Relaxed structures from a DFT study of these cases:
- a 2-atom Ni cluster on monolayer h-BN
- a single Ni adatom on monolayer h-BN
- a 3-atom Ni cluster on monolayer h-BN
- a 4-atom Ni cluster on monolayer h-BN
- a 5-atom Ni cluster on monolayer h-BN
- a 6-atom Ni cluster on monolayer h-BN

They can include metastable forms and reference structures, such as a clean host or a free molecule. Learned potentials proposed many of the starting structures, and made any amorphous part.

A slab (B25N25Ni), relaxed in r2SCAN+rVV10:
51
Lattice="12.4975 0 0 6.2488 10.8232 0 0 0 18.5" pbc="T T F"
B 0.004 0.002 2.004
B 2.501 0 1.981
B 4.998 0 1.981
B 7.495 0.003 2.004
N 1.252 0.723 1.983
N 3.749 0.722 1.976
N 6.247 0.723 1.983
N 8.742 0.729 2.015
N 11.255 0.728 2.016
B 1.251 2.166 1.981
B 3.749 2.165 1.974
B 6.248 2.166 1.981
B 8.746 2.169 2.002
B 11.25 2.169 2.002
N 2.5 2.886 1.976
N 4.999 2.886 1.976
N 7.497 2.888 1.988
N 9.998 2.888 2.004
N 12.499 2.888 1.988
B 2.499 4.328 1.981
B 4.999 4.328 1.981
B 7.499 4.33 1.989
B 9.998 4.33 1.998
B 12.498 4.329 1.989
N 3.749 5.048 1.983
N 6.249 5.048 1.988
N 13.747 5.048 1.988
N 8.748 5.051 1.996
N 11.248 5.051 1.996
B 3.749 6.489 2.004
B 6.251 6.49 2.002
B 8.749 6.494 1.998
B 11.247 6.493 1.998
B 13.745 6.49 2.002
N 5.002 7.206 2.015
N 7.5 7.215 2.004
N 9.998 7.215 1.996
N 12.496 7.215 2.004
N 14.994 7.206 2.016
B 7.503 8.659 2.002
B 9.998 8.658 1.989
B 12.493 8.658 2.002
N 6.258 9.382 2.015
N 8.751 9.381 1.988
N 11.246 9.381 1.988
N 13.738 9.383 2.016
N 16.247 9.38 2.03
B 9.998 0.022 2.077
B 5.018 8.647 2.077
B 14.978 8.647 2.078
Ni 16.245 9.381 3.91

A slab (B25N25Ni), relaxed in r2SCAN+rVV10:
51
Lattice="12.4975 0 0 6.2488 10.8232 0 0 0 18.5" pbc="T T F"
B 0.002 0 1.977
B 2.498 0 1.978
B 4.995 0.002 2.007
B 10.002 0.003 2.006
N 1.25 0.722 1.971
N 3.747 0.723 1.98
N 6.242 0.729 2.022
N 8.755 0.729 2.021
N 11.25 0.723 1.98
B 1.25 2.165 1.969
B 3.748 2.166 1.978
B 6.246 2.169 2.005
B 8.751 2.169 2.005
B 11.249 2.166 1.978
N 2.499 2.886 1.971
N 4.997 2.888 1.986
N 7.498 2.888 2.007
N 10 2.888 1.986
N 12.498 2.886 1.971
B 2.5 4.328 1.977
B 4.999 4.329 1.987
B 7.498 4.33 1.998
B 9.998 4.329 1.988
B 12.497 4.328 1.977
N 3.75 5.048 1.984
N 11.247 5.048 1.985
N 13.747 5.048 1.979
N 6.249 5.051 1.994
N 8.748 5.051 1.995
B 3.752 6.49 2.002
B 6.249 6.494 1.997
B 8.748 6.494 1.998
B 11.245 6.489 2.004
B 13.747 6.489 2.005
N 5 7.215 2.004
N 7.498 7.215 1.994
N 9.996 7.215 2.006
N 12.494 7.206 2.02
N 15 7.206 2.019
B 5.004 8.658 2.003
B 7.498 8.658 1.987
B 9.993 8.658 2.004
N 6.251 9.381 1.985
N 8.746 9.381 1.986
N 11.238 9.382 2.022
N 13.747 9.38 2.021
N 16.257 9.383 2.02
B 7.499 0.023 2.087
B 12.478 8.647 2.087
B 15.017 8.647 2.086
Ni 13.746 9.378 3.887

A slab (B25N25Ni), relaxed in r2SCAN+rVV10:
51
Lattice="12.4975 0 0 6.2488 10.8232 0 0 0 18.5" pbc="T T F"
B 2.497 0.004 2.005
B 5.002 0.004 2.006
B 7.5 0.001 1.976
B 9.998 0 1.965
B 12.496 0.001 1.975
N 1.248 0.724 1.985
N 3.749 0.723 2.009
N 6.251 0.724 1.987
N 8.749 0.721 1.968
N 11.247 0.721 1.967
B 1.25 2.165 1.987
B 3.749 2.165 2
B 6.248 2.165 1.988
B 8.748 2.163 1.975
B 11.248 2.163 1.974
N 2.5 2.886 1.997
N 4.999 2.886 1.997
N 7.498 2.883 1.986
N 9.998 2.883 1.977
N 12.498 2.883 1.985
B 2.5 4.329 1.999
B 4.999 4.329 1.999
B 7.496 4.325 2.005
B 9.998 4.324 2.005
B 12.5 4.325 2.004
N 6.247 5.05 2.008
N 8.745 5.04 2.023
N 11.251 5.04 2.022
N 3.749 5.051 1.996
N 13.749 5.05 2.007
B 3.749 6.494 1.987
B 6.244 6.494 2.004
B 13.752 6.494 2.004
N 4.996 7.216 1.985
N 7.487 7.218 2.022
N 9.998 7.215 2.004
N 12.509 7.218 2.022
N 15 7.216 1.985
B 7.494 8.661 2.006
B 12.502 8.661 2.006
B 14.999 8.659 1.975
B 17.495 8.659 1.975
N 6.246 9.382 1.977
N 8.74 9.388 2.023
N 11.256 9.388 2.024
N 13.75 9.382 1.978
N 16.247 9.381 1.967
B 8.729 6.483 2.091
B 11.267 6.483 2.09
B 9.998 8.681 2.093
Ni 9.995 7.218 3.844

A slab (B25N25Ni), relaxed in PBEsol:
51
Lattice="12.5185 0 0 6.2592 10.8413 0 0 0 18.5311" pbc="T T F"
N 13.77 9.396 1.946
B 0.002 0 1.98
B 2.502 0 1.98
B 5.002 0.003 2.008
B 10.02 0.003 2.009
N 1.252 0.724 1.972
N 3.752 0.725 1.981
N 6.25 0.732 2.027
N 8.772 0.732 2.027
N 11.27 0.725 1.982
B 1.252 2.168 1.969
B 3.754 2.17 1.98
B 6.256 2.173 2.01
B 8.766 2.173 2.011
B 11.268 2.17 1.98
N 2.503 2.891 1.972
N 5.005 2.893 1.992
N 7.511 2.893 2.014
N 10.017 2.893 1.992
N 12.519 2.891 1.972
B 2.504 4.335 1.98
B 5.008 4.337 1.994
B 7.511 4.337 2.005
B 10.014 4.337 1.994
B 12.518 4.335 1.98
N 3.756 5.056 1.993
N 6.259 5.059 2.003
N 8.763 5.059 2.003
N 11.266 5.056 1.992
N 13.77 5.055 1.982
B 3.758 6.5 2.011
B 6.26 6.505 2.006
B 8.763 6.505 2.005
B 11.264 6.5 2.01
B 13.77 6.498 2.008
N 5.009 7.227 2.014
N 7.511 7.227 2.003
N 10.013 7.227 2.014
N 12.515 7.215 2.027
N 15.025 7.215 2.028
B 5.013 8.673 2.011
B 7.511 8.673 1.994
B 10.009 8.673 2.01
N 6.263 9.397 1.992
N 8.76 9.397 1.992
N 11.254 9.399 2.027
N 16.287 9.399 2.028
B 7.511 0.02 2.085
B 12.501 8.663 2.085
B 15.04 8.663 2.086
Ni 13.77 9.396 3.772

A slab (B25N25Ni), relaxed in rev-vdW-DF2:
51
Lattice="12.5465 0 0 6.2732 10.8656 0 0 0 18.5725" pbc="T T F"
B 0.001 0 1.981
B 2.508 0 1.981
B 5.014 0.003 2.015
B 10.042 0.003 2.015
N 1.255 0.725 1.973
N 3.761 0.726 1.985
N 6.265 0.733 2.034
N 8.79 0.733 2.034
N 11.295 0.726 1.985
B 1.255 2.173 1.971
B 3.763 2.174 1.981
B 6.271 2.178 2.011
B 8.785 2.178 2.011
B 11.293 2.174 1.981
N 2.509 2.897 1.974
N 5.017 2.9 1.991
N 7.528 2.899 2.013
N 10.039 2.9 1.991
N 12.547 2.897 1.974
B 2.51 4.345 1.982
B 5.019 4.346 1.992
B 7.528 4.347 2.003
B 10.037 4.346 1.992
B 12.546 4.345 1.982
N 3.765 5.068 1.991
N 6.273 5.071 2
N 8.783 5.071 2
N 11.291 5.068 1.991
N 13.801 5.067 1.985
B 3.766 6.515 2.012
B 6.274 6.519 2.003
B 8.782 6.519 2.003
B 11.289 6.515 2.011
B 13.801 6.514 2.016
N 5.02 7.243 2.013
N 7.528 7.244 2
N 10.036 7.243 2.013
N 12.543 7.233 2.034
N 15.059 7.233 2.035
B 5.024 8.693 2.011
B 7.528 8.692 1.992
B 10.032 8.693 2.011
N 6.276 9.418 1.991
N 8.78 9.418 1.991
N 11.281 9.419 2.034
N 13.801 9.417 2.043
N 16.321 9.419 2.034
B 7.528 0.024 2.109
B 12.526 8.681 2.109
B 15.076 8.681 2.11
Ni 13.801 9.418 3.894

A slab (B25N25Ni2, net moment 2 μB), relaxed in r2SCAN+rVV10:
52
Lattice="12.4975 0 0 6.2488 10.8232 0 0 0 18.5" pbc="T T F"
B 7.501 0.001 1.987
B 9.998 0 1.974
N 1.247 0.71 2.007
N 3.752 0.716 2.017
N 6.25 0.721 1.994
N 8.748 0.722 1.975
N 11.246 0.719 1.975
B 3.771 2.154 2.025
B 6.255 2.164 1.989
B 8.749 2.165 1.974
B 11.243 2.162 1.98
N 5.007 2.887 2
N 7.5 2.886 1.975
N 9.995 2.886 1.975
N 12.489 2.881 1.994
B 5.003 4.333 2.004
B 7.498 4.329 1.972
B 9.992 4.329 1.985
N 3.76 5.057 2.034
N 6.251 5.052 1.974
N 8.745 5.052 1.971
N 11.237 5.054 2.008
B 3.755 6.496 2.004
B 6.25 6.494 1.973
B 8.746 6.494 1.977
B 11.242 6.495 2.004
B 13.749 6.518 2.025
N 5.001 7.217 1.974
N 7.499 7.215 1.97
N 9.996 7.216 1.987
N 12.494 7.221 2.017
N 15.001 7.222 2
B 4.999 8.658 1.972
B 7.497 8.657 1.976
B 9.998 8.658 1.992
B 12.497 8.664 2.005
B 15 8.664 1.989
N 6.248 9.377 1.971
N 8.748 9.378 1.986
N 11.248 9.38 2.001
N 13.748 9.382 1.994
N 16.248 9.381 1.974
B 6.245 10.818 1.985
B 8.746 10.817 2.004
B 11.252 10.82 2.006
B 13.731 2.151 2.068
N 2.507 2.871 2.053
B 12.478 4.322 2.069
N 13.738 5.065 2.054
B 2.515 4.338 2.181
Ni 2.338 2.951 4.043
Ni 13.732 4.874 4.043

A slab (B25N25Ni2, net moment 2 μB), relaxed in r2SCAN+rVV10:
52
Lattice="12.4975 0 0 6.2488 10.8232 0 0 0 18.5" pbc="T T F"
B 0.003 0.006 1.986
B 2.501 0.002 1.978
B 4.998 0.002 1.979
B 7.496 0.006 1.987
B 9.998 0.005 1.976
N 1.252 0.724 1.974
N 3.749 0.722 1.974
N 6.246 0.724 1.974
N 8.747 0.724 1.976
N 11.249 0.724 1.976
B 1.25 2.165 1.976
B 3.749 2.164 1.977
B 6.248 2.165 1.974
B 8.748 2.164 1.977
B 11.248 2.164 1.977
N 2.499 2.884 1.978
N 4.999 2.884 1.976
N 7.499 2.885 1.977
N 9.998 2.886 1.978
N 12.497 2.885 1.979
B 2.5 4.323 2.006
B 4.998 4.324 2.003
B 7.502 4.324 1.989
B 9.998 4.327 1.989
B 12.494 4.324 1.992
N 3.749 5.04 2.034
N 6.252 5.044 1.997
N 8.749 5.05 1.994
N 11.247 5.05 1.996
N 13.744 5.044 2.001
B 6.269 6.48 2.02
B 8.753 6.491 2.004
B 11.243 6.491 2.006
B 13.727 6.48 2.024
N 5.015 7.214 2.043
N 7.505 7.216 2.014
N 9.998 7.215 2.001
N 12.491 7.216 2.018
N 14.981 7.215 2.049
B 7.503 8.663 2.002
B 9.998 8.659 1.992
B 12.494 8.663 2.006
N 6.258 9.388 2.008
N 8.751 9.381 1.986
N 11.246 9.381 1.987
N 13.738 9.388 2.01
N 16.246 9.391 1.981
B 14.994 8.68 2.068
B 17.499 8.679 2.07
B 3.75 6.476 2.163
Ni 4.874 7.39 4.025
Ni 15.148 7.365 4.033

A slab (B25N25Ni2, net moment 2 μB), relaxed in r2SCAN+rVV10:
52
Lattice="12.4975 0 0 6.2488 10.8232 0 0 0 18.5" pbc="T T F"
B 2.497 0.024 2.014
B 5.005 0.001 1.999
B 7.501 0 1.974
B 9.997 0.001 1.971
B 12.492 0.003 1.996
N 1.245 0.729 1.989
N 3.753 0.727 2.015
N 6.251 0.723 1.983
N 8.748 0.722 1.969
N 11.246 0.723 1.967
B 3.75 2.17 2.005
B 6.249 2.164 1.994
B 8.749 2.163 1.976
B 11.248 2.164 1.966
B 13.744 2.17 1.983
N 2.499 2.888 1.992
N 4.999 2.886 2.004
N 7.498 2.884 1.991
N 9.999 2.883 1.969
N 12.496 2.888 1.969
B 4.995 4.326 2.011
B 7.501 4.324 2.012
B 10.002 4.324 1.984
B 12.497 4.329 1.971
B 14.995 4.33 1.988
N 6.246 5.045 2.027
N 8.751 5.04 2.014
N 11.249 5.048 1.971
N 3.748 5.051 2.001
N 13.747 5.051 1.974
B 6.228 6.482 2.041
B 11.252 6.491 1.976
B 13.747 6.494 1.975
B 16.241 6.494 1.998
N 4.993 7.216 2.016
N 10.005 7.208 1.988
N 12.5 7.215 1.973
N 14.996 7.216 1.979
B 12.504 8.658 1.982
B 14.998 8.659 1.974
B 17.493 8.663 2.011
N 6.238 9.387 2.035
N 8.755 9.395 2.021
N 11.259 9.384 2.003
N 13.751 9.381 1.97
N 16.245 9.381 1.976
B 8.766 6.48 2.069
N 7.492 7.2 2.085
B 10.016 8.651 2.07
B 7.484 8.67 2.179
Ni 8.9 9.258 4
Ni 7.665 7.414 4.073

A slab (B25N25Ni2, net moment 2 μB), relaxed in r2SCAN+rVV10:
52
Lattice="12.4975 0 0 6.2488 10.8232 0 0 0 18.5" pbc="T T F"
B 0.018 0.011 1.962
B 2.505 0.002 1.987
B 4.999 0 2.01
B 7.494 0.002 1.995
B 9.981 0.009 1.967
N 1.261 0.728 1.953
N 3.751 0.722 1.997
N 6.247 0.722 2.003
N 8.739 0.727 1.966
N 11.248 0.721 1.953
B 1.254 2.168 1.986
B 3.75 2.165 1.997
B 6.248 2.165 2.002
B 8.745 2.168 1.996
B 11.248 2.175 2.002
N 2.501 2.888 1.996
N 4.999 2.886 2
N 7.498 2.887 2.004
N 9.997 2.887 2.011
N 12.498 2.887 2.005
B 2.5 4.329 2.006
B 4.999 4.328 1.999
B 7.498 4.329 2.012
B 9.998 4.331 2.027
B 12.498 4.331 2.023
N 3.749 5.049 1.997
N 6.249 5.049 2
N 8.748 5.051 2.023
N 11.248 5.051 2.034
N 13.747 5.051 2.018
B 3.748 6.489 1.988
B 6.25 6.489 1.99
B 8.749 6.493 2.025
B 11.248 6.494 2.037
B 13.746 6.493 2.022
N 4.999 7.203 1.956
N 7.498 7.215 2.006
N 9.998 7.215 2.033
N 12.497 7.215 2.033
N 14.997 7.215 2.005
B 4.998 8.638 1.964
B 7.508 8.653 2.004
B 9.999 8.658 2.024
B 12.496 8.658 2.025
B 14.988 8.654 2.002
N 6.249 9.38 1.959
N 8.749 9.38 2.005
N 11.248 9.38 2.021
N 13.746 9.38 2.009
N 16.247 9.38 1.957
Ni 17.538 10.085 3.713
Ni 17.552 10.102 5.807

A slab (B25N25Ni2, net moment 2 μB), relaxed in r2SCAN+rVV10:
52
Lattice="12.4975 0 0 6.2488 10.8232 0 0 0 18.5" pbc="T T F"
B -0.001 0 1.989
B 10.002 0 1.996
N 1.248 0.722 1.987
N 3.744 0.722 1.996
N 8.755 0.723 1.996
N 11.25 0.722 1.986
B 1.249 2.165 1.99
B 3.747 2.169 2.005
B 8.752 2.167 1.998
B 11.249 2.165 1.987
N 2.499 2.887 1.994
N 4.995 2.891 2.015
N 7.503 2.891 2
N 10 2.887 1.985
N 12.498 2.887 1.986
B 2.499 4.33 1.997
B 4.998 4.334 2.008
B 7.5 4.333 1.999
B 9.999 4.33 1.988
B 12.498 4.329 1.99
N 3.748 5.052 1.999
N 6.249 5.052 2.004
N 8.749 5.052 1.989
N 11.248 5.051 1.988
N 13.747 5.051 1.993
B 3.75 6.494 2
B 6.249 6.494 2
B 8.747 6.493 1.992
B 11.248 6.493 1.991
B 13.748 6.493 1.997
N 4.999 7.215 1.999
N 7.498 7.215 1.994
N 9.998 7.214 1.99
N 12.498 7.215 1.994
N 14.998 7.214 1.998
B 4.999 8.658 1.998
B 7.497 8.657 1.993
B 9.994 8.654 1.994
B 12.5 8.654 2.005
B 15.001 8.655 2.006
N 6.249 9.38 1.992
N 8.747 9.379 1.991
N 11.246 9.375 1.999
N 13.749 9.374 2.013
N 16.248 9.38 2.001
B 8.742 10.822 1.992
B 11.226 10.811 2.018
N 6.245 0.72 2.056
B 6.25 2.186 2.06
B 13.767 10.814 2.06
Ni 6.33 0.725 4.04
Ni 6.931 1.098 6.017

A slab (B25N25Ni2, net moment 2 μB), relaxed in PBEsol:
52
Lattice="12.5185 0 0 6.2592 10.8413 0 0 0 18.5311" pbc="T T F"
B 0.003 0.006 1.99
B 2.505 0.002 1.976
B 5.007 0.002 1.977
B 7.508 0.006 1.992
B 10.015 0.008 1.981
N 1.255 0.725 1.973
N 3.756 0.723 1.969
N 6.256 0.725 1.974
N 8.761 0.727 1.98
N 11.269 0.727 1.979
B 1.252 2.168 1.972
B 3.756 2.167 1.971
B 6.259 2.168 1.973
B 8.763 2.168 1.979
B 11.267 2.168 1.978
N 2.504 2.888 1.973
N 5.008 2.888 1.972
N 7.512 2.889 1.98
N 10.015 2.891 1.98
N 12.518 2.889 1.979
B 2.504 4.329 2.004
B 5.007 4.329 2.003
B 7.515 4.331 1.995
B 10.015 4.335 1.994
B 12.515 4.331 1.995
N 3.756 5.044 2.035
N 6.263 5.051 2.005
N 8.764 5.058 2.002
N 11.266 5.058 2.002
N 13.767 5.051 2.006
B 6.281 6.49 2.031
B 8.768 6.503 2.014
B 11.262 6.502 2.014
B 13.748 6.49 2.034
N 5.023 7.225 2.024
N 7.519 7.228 2.027
N 10.015 7.228 2.009
N 12.511 7.228 2.029
N 15.007 7.225 2.033
B 7.515 8.678 2.011
B 10.015 8.674 1.995
B 12.514 8.678 2.014
N 6.27 9.405 2.021
N 8.765 9.397 1.988
N 11.264 9.397 1.989
N 13.76 9.405 2.024
N 16.274 9.411 1.991
B 15.02 8.696 2.089
B 17.528 8.696 2.087
B 3.756 6.485 2.156
Ni 4.862 7.426 3.951
Ni 15.181 7.425 3.958

A slab (B25N25Ni2, net moment 2 μB), relaxed in rev-vdW-DF2:
52
Lattice="12.5465 0 0 6.2732 10.8656 0 0 0 18.5725" pbc="T T F"
B 0.003 0.005 1.992
B 2.51 0.002 1.981
B 5.018 0.002 1.982
B 7.525 0.005 1.993
B 10.037 0.006 1.985
N 1.257 0.727 1.976
N 3.764 0.725 1.977
N 6.271 0.727 1.979
N 8.781 0.727 1.983
N 11.294 0.727 1.982
B 1.255 2.173 1.977
B 3.764 2.172 1.98
B 6.273 2.173 1.98
B 8.783 2.173 1.982
B 11.292 2.173 1.98
N 2.509 2.895 1.98
N 5.019 2.896 1.983
N 7.529 2.896 1.983
N 10.037 2.898 1.981
N 12.546 2.896 1.98
B 2.509 4.34 2.009
B 5.019 4.34 2.012
B 7.531 4.341 1.997
B 10.037 4.344 1.993
B 12.543 4.341 1.993
N 3.764 5.059 2.042
N 6.277 5.064 2.01
N 8.784 5.07 2
N 11.291 5.07 1.998
N 13.798 5.064 2.005
B 6.294 6.505 2.044
B 8.787 6.517 2.01
B 11.287 6.517 2.008
B 13.78 6.505 2.038
N 7.534 7.244 2.026
N 10.037 7.244 2.003
N 12.54 7.244 2.022
B 7.532 8.697 2.011
B 10.037 8.693 1.994
B 12.543 8.698 2.01
N 6.282 9.425 2.02
N 8.785 9.418 1.99
N 11.29 9.418 1.99
N 13.792 9.425 2.02
N 16.311 9.429 2
N 5.032 7.242 2.081
N 15.042 7.242 2.072
B 15.054 8.715 2.094
B 17.567 8.715 2.095
B 3.763 6.499 2.166
Ni 15.198 7.436 4.048
Ni 4.879 7.45 4.056

A slab (B25N25Ni2, net moment 2 μB), relaxed in PBEsol:
52
Lattice="12.5185 0 0 6.2592 10.8413 0 0 0 18.5311" pbc="T T F"
B 0.018 0.01 1.987
B 2.509 0.002 1.998
B 5.008 0 2.008
B 7.506 0.002 2
B 9.998 0.01 1.988
N 1.263 0.729 1.976
N 3.758 0.723 2.001
N 6.257 0.723 2.002
N 8.752 0.729 1.981
N 11.266 0.724 1.974
B 1.256 2.172 1.997
B 3.757 2.169 2
B 6.258 2.169 2.002
B 8.759 2.172 2
B 11.267 2.18 2.01
N 2.506 2.893 1.999
N 5.008 2.891 1.999
N 7.51 2.893 2.002
N 10.014 2.892 2.01
N 12.519 2.892 2.007
B 2.504 4.337 2.006
B 5.008 4.335 2
B 7.511 4.337 2.008
B 10.014 4.338 2.019
B 12.519 4.338 2.017
N 3.755 5.057 1.999
N 6.26 5.057 2.001
N 8.763 5.059 2.016
N 11.267 5.06 2.023
N 13.77 5.059 2.013
B 3.755 6.499 1.997
B 6.26 6.5 1.998
B 8.764 6.504 2.019
B 11.267 6.505 2.026
B 13.769 6.503 2.018
N 5.007 7.214 1.977
N 7.512 7.226 2.01
N 10.015 7.228 2.025
N 12.518 7.227 2.023
N 15.022 7.226 2.008
B 5.007 8.653 1.987
B 7.521 8.667 2.01
B 10.016 8.672 2.019
B 12.517 8.672 2.019
B 15.012 8.667 2.01
N 6.26 9.395 1.971
N 8.764 9.396 2.01
N 11.267 9.396 2.016
N 13.769 9.396 2.01
N 16.273 9.395 1.973
Ni 17.552 10.108 3.694
Ni 17.583 10.09 5.795

A slab (B25N25Ni2, net moment 2 μB), relaxed in rev-vdW-DF2:
52
Lattice="12.5465 0 0 6.2732 10.8656 0 0 0 18.5725" pbc="T T F"
B 0.015 0.01 1.965
B 2.513 0.002 2
B 5.019 0 2.022
B 7.524 0.002 2.004
B 10.023 0.009 1.966
N 1.264 0.73 1.966
N 3.766 0.725 2.012
N 6.272 0.725 2.015
N 8.774 0.729 1.973
N 11.292 0.726 1.951
B 1.258 2.176 1.995
B 3.765 2.174 2.012
B 6.273 2.173 2.014
B 8.779 2.176 2
B 11.292 2.185 2.001
N 2.511 2.899 2.009
N 5.019 2.898 2.014
N 7.527 2.898 2.013
N 10.036 2.899 2.011
N 12.547 2.898 2.008
B 2.509 4.346 2.018
B 5.019 4.345 2.012
B 7.528 4.346 2.021
B 10.037 4.348 2.031
B 12.547 4.348 2.029
N 3.763 5.068 2.01
N 6.274 5.069 2.012
N 8.783 5.071 2.03
N 11.292 5.071 2.038
N 13.801 5.071 2.028
B 3.763 6.514 1.999
B 6.274 6.515 2.001
B 8.784 6.519 2.032
B 11.292 6.52 2.043
B 13.8 6.518 2.031
N 5.018 7.232 1.968
N 7.528 7.243 2.015
N 10.037 7.244 2.04
N 12.546 7.244 2.04
N 15.056 7.243 2.013
B 5.018 8.674 1.966
B 7.537 8.687 2.008
B 10.038 8.692 2.032
B 12.545 8.692 2.033
B 15.047 8.687 2.007
N 6.273 9.417 1.958
N 8.783 9.417 2.014
N 11.292 9.417 2.031
N 13.8 9.417 2.016
N 16.31 9.416 1.959
Ni 17.599 10.137 3.756
Ni 17.635 10.148 5.874

A slab (B25N25Ni3, net moment 2 μB), relaxed in r2SCAN+rVV10:
53
Lattice="12.4975 0 0 6.2488 10.8232 0 0 0 18.5" pbc="T T F"
B 7.496 0.001 1.938
N 6.249 0.722 1.937
N 8.744 0.723 1.926
B 6.248 2.163 1.943
B 8.747 2.164 1.927
N 7.498 2.881 1.932
N 9.997 2.886 1.935
B 2.507 0.002 2.018
B 5.001 0.001 1.96
B 9.991 0.006 1.961
B 12.493 0.025 2.013
N 1.254 0.729 2.017
N 3.752 0.724 1.97
N 11.24 0.73 1.957
B 1.251 2.169 1.993
B 3.75 2.164 1.972
B 11.245 2.17 1.953
N 2.501 2.887 1.988
N 4.998 2.884 1.962
N 12.498 2.887 1.973
B 2.497 4.326 2.004
B 4.999 4.322 2.006
B 7.499 4.32 1.973
B 10.001 4.324 1.956
B 12.497 4.329 1.98
N 3.747 5.046 2.027
N 6.249 5.036 2.024
N 8.751 5.039 1.967
N 11.249 5.05 1.974
N 13.747 5.051 1.997
B 8.769 6.477 2.022
B 11.252 6.492 1.993
B 13.743 6.492 2
N 10.007 7.216 2.021
N 12.498 7.215 1.984
N 14.991 7.216 2.019
B 10.004 8.664 2.021
B 12.497 8.659 1.969
B 14.99 8.662 1.994
N 6.245 9.401 2.046
N 11.252 9.382 1.971
N 13.744 9.381 1.954
N 16.234 9.387 2.006
B 16.228 6.484 2.05
N 4.985 7.208 2.123
N 7.517 7.201 2.065
B 17.479 8.675 2.138
N 8.764 9.389 2.065
B 6.254 6.471 2.163
B 7.513 8.667 2.22
Ni 7.452 7.244 4.086
Ni 6.358 9.293 4.059
Ni 5.25 7.382 4.226

A slab (B25N25Ni3, net moment 2 μB), relaxed in r2SCAN+rVV10:
53
Lattice="12.4975 0 0 6.2488 10.8232 0 0 0 18.5" pbc="T T F"
B 4.997 0.001 1.943
N 3.749 0.721 1.941
N 6.245 0.723 1.929
B 3.749 2.162 1.943
B 6.248 2.164 1.926
N 4.998 2.882 1.93
N 7.498 2.886 1.933
B 0.007 0.003 2.023
B 2.501 0.001 1.965
B 7.492 0.005 1.965
B 9.994 0.025 2.015
N 1.253 0.724 1.976
N 8.741 0.73 1.959
N 11.252 0.729 2.019
B 1.25 2.164 1.974
B 8.746 2.17 1.952
B 11.249 2.169 1.993
N 2.499 2.883 1.962
N 9.998 2.888 1.972
N 12.498 2.887 1.988
B 2.499 4.322 2
B 5 4.32 1.965
B 7.501 4.325 1.952
B 9.998 4.329 1.978
B 12.494 4.326 2.001
N 3.749 5.037 2.015
N 6.252 5.04 1.958
N 13.745 5.045 2.021
N 8.749 5.05 1.971
N 11.247 5.051 1.996
B 6.269 6.478 2.014
B 8.753 6.493 1.991
B 11.244 6.493 2
B 13.729 6.483 2.046
N 7.507 7.216 2.017
N 9.999 7.216 1.986
N 12.492 7.216 2.02
B 7.505 8.663 2.022
B 9.998 8.659 1.973
B 12.491 8.662 1.998
N 8.752 9.382 1.975
N 11.245 9.381 1.96
N 13.735 9.387 2.013
N 5.015 7.202 2.056
N 14.983 7.207 2.12
B 14.98 8.674 2.149
N 6.264 9.389 2.071
N 16.244 9.401 2.053
B 3.754 6.471 2.152
B 5.013 8.666 2.218
Ni 4.952 7.291 4.076
Ni 16.293 9.306 4.069
Ni 15.246 7.364 4.237

A slab (B25N25Ni3, net moment 2 μB), relaxed in r2SCAN+rVV10:
53
Lattice="12.4975 0 0 6.2488 10.8232 0 0 0 18.5" pbc="T T F"
B 0 0 1.98
B 2.495 0.004 2.009
B 10.004 0 1.988
N 1.247 0.723 1.981
N 3.738 0.728 2.041
N 6.258 0.738 2.022
N 8.76 0.726 2.004
N 11.251 0.723 1.976
B 1.249 2.165 1.979
B 3.744 2.167 2.009
B 6.249 2.19 2.02
B 8.755 2.167 1.996
B 11.25 2.165 1.976
N 2.497 2.888 1.981
N 4.994 2.894 2.003
N 7.504 2.893 2.009
N 10.001 2.888 1.98
N 12.498 2.886 1.973
B 2.499 4.329 1.979
B 4.996 4.335 1.996
B 7.5 4.335 2.003
B 9.999 4.329 1.986
B 12.499 4.327 1.976
N 11.248 5.048 1.98
N 13.748 5.047 1.976
N 3.748 5.053 1.986
N 6.248 5.053 2
N 8.749 5.051 1.997
B 3.749 6.495 1.986
B 6.247 6.495 1.996
B 8.744 6.49 2.003
B 11.249 6.487 1.996
B 13.75 6.488 1.988
N 4.998 7.216 1.988
N 7.497 7.215 2
N 9.995 7.207 2.009
N 12.499 7.203 2.004
N 14.998 7.213 1.984
B 9.976 8.646 2.02
B 4.998 8.659 1.986
B 7.492 8.659 1.996
B 15.001 8.656 1.983
N 6.246 9.38 1.986
N 8.739 9.381 2.003
N 11.238 9.364 2.021
N 13.756 9.375 1.984
N 16.249 9.38 1.984
B 12.513 8.645 2.058
B 13.767 10.817 2.058
B 4.987 0.007 2.16
Ni 6.271 0.553 3.987
Ni 11.407 9.442 3.985
Ni 12.265 10.235 5.898

A slab (B25N25Ni3, net moment 2 μB), relaxed in r2SCAN+rVV10:
53
Lattice="12.4975 0 0 6.2488 10.8232 0 0 0 18.5" pbc="T T F"
B 2.503 0.005 1.985
B 5 0.002 1.973
B 7.497 0.002 1.973
B 9.995 0.006 1.985
B 12.498 0.004 1.985
N 1.251 0.724 1.98
N 3.752 0.724 1.971
N 6.249 0.722 1.969
N 8.746 0.724 1.971
N 11.246 0.723 1.98
B 1.25 2.164 1.979
B 3.749 2.164 1.974
B 6.249 2.164 1.976
B 8.748 2.165 1.974
B 11.248 2.164 1.979
N 2.499 2.884 1.979
N 4.999 2.883 1.978
N 7.499 2.883 1.978
N 9.999 2.884 1.979
N 12.498 2.886 1.98
B 2.496 4.324 1.992
B 5 4.323 2.012
B 7.497 4.323 2.012
B 10.001 4.324 1.992
B 12.498 4.327 1.989
N 3.745 5.043 2.006
N 6.249 5.037 2.047
N 8.752 5.043 2.006
N 11.249 5.05 1.994
N 13.746 5.05 1.994
B 8.771 6.481 2.029
B 11.253 6.492 2
B 13.742 6.492 2
B 16.224 6.481 2.028
N 4.979 7.216 2.04
N 7.519 7.216 2.041
N 10.008 7.217 2.012
N 12.498 7.216 1.993
N 14.988 7.217 2.011
B 10.003 8.663 1.999
B 12.498 8.66 1.983
B 14.992 8.663 1.998
N 6.249 9.389 1.995
N 8.758 9.388 2.006
N 11.25 9.382 1.979
N 13.745 9.382 1.979
N 16.237 9.388 2.005
B 7.504 8.678 2.064
B 17.491 8.678 2.065
B 6.249 6.48 2.18
Ni 5.133 7.284 4.008
Ni 7.364 7.282 4.01
Ni 6.248 7.563 5.931
